Relaxed surfaces of AsPIn2 (I-42d)

Miller indices refer to the conventional cell with roughly a = 6.0 Å, c = 12.0 Å. A slab's termination, or an adsorbate's site, needn't be the most stable one. Unless it was free, the lattice is the bulk crystal's, which may come from another functional.

A (110) slab (4 As, 8 In and 4 P atoms), relaxed in RPBE:
16
Lattice="7.5114 0 0 -2.4976 7.0841 0 0 0 20.9484" pbc="T T F"
As 1.295 7.072 6.934
P 6.243 3.545 7.002
In -1.034 6.007 7.693
In 3.996 2.532 7.75
In -0.075 2.766 9.184
In 2.351 6.253 9.289
As 7.394 0.082 9.481
P 2.39 3.623 9.451
P 3.639 0.081 11.498
As 6.146 3.624 11.467
In 3.6 2.711 11.659
In -1.324 6.308 11.765
In 2.747 6.074 13.198
In 0.215 2.464 13.256
P 7.492 0.003 13.946
As 2.544 3.53 14.014

A (110) slab with C added as an adsorbate (4 As, 1 C, 8 In and 4 P atoms), relaxed in RPBE with the first 8 atoms held:
17
Lattice="7.5114 0 0 -2.4976 7.0841 0 0 0 20.9484" pbc="T T F"
As 1.295 7.072 5.684
P 6.243 3.545 5.752
In -1.034 6.007 6.443
In 3.996 2.532 6.5
In -0.075 2.766 7.934
In 2.351 6.253 8.039
As 7.394 0.082 8.231
P 2.39 3.623 8.201
As 6.215 3.655 10.223
P 3.604 0.013 10.266
In 3.683 2.654 10.387
In -1.423 6.338 10.509
In 0.504 2.653 11.899
C 0.086 0.455 12.103
In 2.333 6.032 12.31
As 2.79 3.481 12.823
P 6.43 0.718 13.291

A (110) slab with C added as an adsorbate (4 As, 1 C, 8 In and 4 P atoms), relaxed in RPBE with the first 8 atoms held:
17
Lattice="7.5114 0 0 -2.4976 7.0841 0 0 0 20.9484" pbc="T T F"
As 1.295 7.072 5.684
P 6.243 3.545 5.752
In -1.034 6.007 6.443
In 3.996 2.532 6.5
In -0.075 2.766 7.934
In 2.351 6.253 8.039
As 7.394 0.082 8.231
P 2.39 3.623 8.201
In 3.742 2.568 10.201
In -1.095 6.185 10.241
P 1.321 7.065 10.296
As -1.232 3.505 10.389
C 1.64 1.431 12.741
P 0.705 0.073 12.81
As 2.697 2.881 12.856
In 1.482 6.945 13.176
In -0.608 3.072 13.252

A (110) slab with C added as an adsorbate (4 As, 1 C, 8 In and 4 P atoms), relaxed in RPBE with the first 8 atoms held:
17
Lattice="7.5114 0 0 -2.4976 7.0841 0 0 0 20.9484" pbc="T T F"
As 1.295 7.072 5.684
P 6.243 3.545 5.752
In -1.034 6.007 6.443
In 3.996 2.532 6.5
In -0.075 2.766 7.934
In 2.351 6.253 8.039
As 7.394 0.082 8.231
P 2.39 3.623 8.201
P 3.646 0.181 10.19
As 6.102 3.463 10.215
In -1.189 6.085 10.328
In 3.45 2.813 10.473
In 2.648 6.433 12.124
In -0.041 2.885 12.478
P 0.954 0.233 12.617
C 6.843 0.711 12.764
As 2.522 3.795 12.857

A (110) slab with C added as an adsorbate (4 As, 1 C, 8 In and 4 P atoms), relaxed in RPBE with the first 8 atoms held:
17
Lattice="7.5114 0 0 -2.4976 7.0841 0 0 0 20.9484" pbc="T T F"
As 1.295 7.072 5.684
P 6.243 3.545 5.752
In -1.034 6.007 6.443
In 3.996 2.532 6.5
In -0.075 2.766 7.934
In 2.351 6.253 8.039
As 7.394 0.082 8.231
P 2.39 3.623 8.201
As 6.126 3.522 10.232
P 3.697 0.132 10.271
In 3.516 2.796 10.431
In -1.228 6.212 10.473
In 0.196 2.121 11.851
C 2.077 3.287 12.065
In 2.69 6.427 12.264
P -2.37 6.865 12.739
As 1.498 4.357 13.427

A (102) slab with C added as an adsorbate (8 As, 1 C, 16 In and 8 P atoms), relaxed in RPBE with the first 16 atoms held:
33
Lattice="6.1369 0 0 0 17.3496 0 0 0 20.9453" pbc="T T F"
As 0.004 12.998 5.667
As 0.025 17.339 5.665
P 0.017 4.352 5.768
P 6.131 8.685 5.77
In 4.891 2.213 6.436
In 4.932 6.509 6.447
In 4.865 10.801 6.498
In 4.825 15.179 6.489
In 1.332 4.336 8.013
In 1.403 8.726 7.961
In 1.447 13.01 7.965
In 1.375 17.294 8.013
As 2.926 2.159 8.227
As 2.932 6.509 8.198
P 2.927 10.849 8.196
P 2.923 15.174 8.226
P 5.995 4.3 10.234
As 6.001 13.016 10.198
P 6.023 17.322 10.212
As 6.031 8.71 10.33
In 4.557 2.127 10.448
In 4.388 10.837 10.407
In 4.456 15.224 10.417
In 4.458 6.479 10.522
In 1.884 4.035 11.798
In 1.777 17.289 11.944
C 2.865 6.042 12.029
In 1.834 13.085 11.959
In 1.624 9.125 12.403
P 3.193 11.073 12.712
As 3.176 2.012 12.801
As 3.145 15.206 12.794
P 1.781 6.645 13.157

A (102) slab with C added as an adsorbate (8 As, 1 C, 16 In and 8 P atoms), relaxed in RPBE with the first 16 atoms held:
33
Lattice="6.1369 0 0 0 17.3496 0 0 0 20.9453" pbc="T T F"
As 0.004 12.998 5.667
As 0.025 17.339 5.665
P 0.017 4.352 5.768
P 6.131 8.685 5.77
In 4.891 2.213 6.436
In 4.932 6.509 6.447
In 4.865 10.801 6.498
In 4.825 15.179 6.489
In 1.332 4.336 8.013
In 1.403 8.726 7.961
In 1.447 13.01 7.965
In 1.375 17.294 8.013
As 2.926 2.159 8.227
As 2.932 6.509 8.198
P 2.927 10.849 8.196
P 2.923 15.174 8.226
P 5.991 0.019 10.213
P 6.033 4.352 10.243
As 6.014 8.667 10.231
As 6.023 12.991 10.31
In 4.565 2.2 10.448
In 4.4 10.844 10.402
In 4.492 6.456 10.465
In 4.396 15.202 10.487
In 1.87 0.316 11.791
In 1.824 4.421 11.934
In 1.887 8.562 11.946
C 2.86 15.676 12.036
In 1.6 12.525 12.388
P 3.12 6.472 12.684
P 3.202 10.599 12.702
As 3.181 2.329 12.798
As 1.779 15.025 13.337

A (102) slab with C added as an adsorbate (8 As, 1 C, 16 In and 8 P atoms), relaxed in RPBE with the first 16 atoms held:
33
Lattice="6.1369 0 0 0 17.3496 0 0 0 20.9453" pbc="T T F"
As 0.004 12.998 5.667
As 0.025 17.339 5.665
P 0.017 4.352 5.768
P 6.131 8.685 5.77
In 4.891 2.213 6.436
In 4.932 6.509 6.447
In 4.865 10.801 6.498
In 4.825 15.179 6.489
In 1.332 4.336 8.013
In 1.403 8.726 7.961
In 1.447 13.01 7.965
In 1.375 17.294 8.013
As 2.926 2.159 8.227
As 2.932 6.509 8.198
P 2.927 10.849 8.196
P 2.923 15.174 8.226
P 6.004 4.338 10.242
As 6.04 8.697 10.244
As 6.004 13.019 10.201
P 5.989 17.317 10.285
In 4.535 6.486 10.446
In 4.417 10.843 10.416
In 4.425 15.224 10.4
In 4.465 2.152 10.54
In 1.908 4.649 11.787
In 1.895 8.708 11.992
In 1.834 12.869 11.964
C 2.89 2.65 12.055
In 1.491 16.907 12.294
P 3.175 6.621 12.684
P 3.135 10.813 12.686
As 3.195 14.979 12.802
As 1.707 2.036 13.29

A (102) slab (8 As, 16 In and 8 P atoms), relaxed in RPBE with the first 16 atoms held:
32
Lattice="6.1369 0 0 0 17.3496 0 0 0 20.9453" pbc="T T F"
As 0.004 12.998 5.667
As 0.025 17.339 5.665
P 0.017 4.352 5.768
P 6.131 8.685 5.77
In 4.891 2.213 6.436
In 4.932 6.509 6.447
In 4.865 10.801 6.498
In 4.825 15.179 6.489
In 1.332 4.336 8.013
In 1.403 8.726 7.961
In 1.447 13.01 7.965
In 1.375 17.294 8.013
As 2.926 2.159 8.227
As 2.932 6.509 8.198
P 2.927 10.849 8.196
P 2.923 15.174 8.226
P 5.992 0.002 10.22
As 6.001 8.664 10.247
As 5.994 13.016 10.218
P 5.998 4.325 10.25
In 4.403 10.837 10.428
In 4.445 15.23 10.431
In 4.515 2.166 10.479
In 4.474 6.448 10.481
In 1.798 4.375 11.948
In 1.864 8.665 11.998
In 1.821 12.959 12.011
In 1.757 17.345 11.96
P 3.066 6.492 12.673
P 3.087 10.82 12.675
As 3.074 2.178 12.779
As 3.092 15.182 12.78
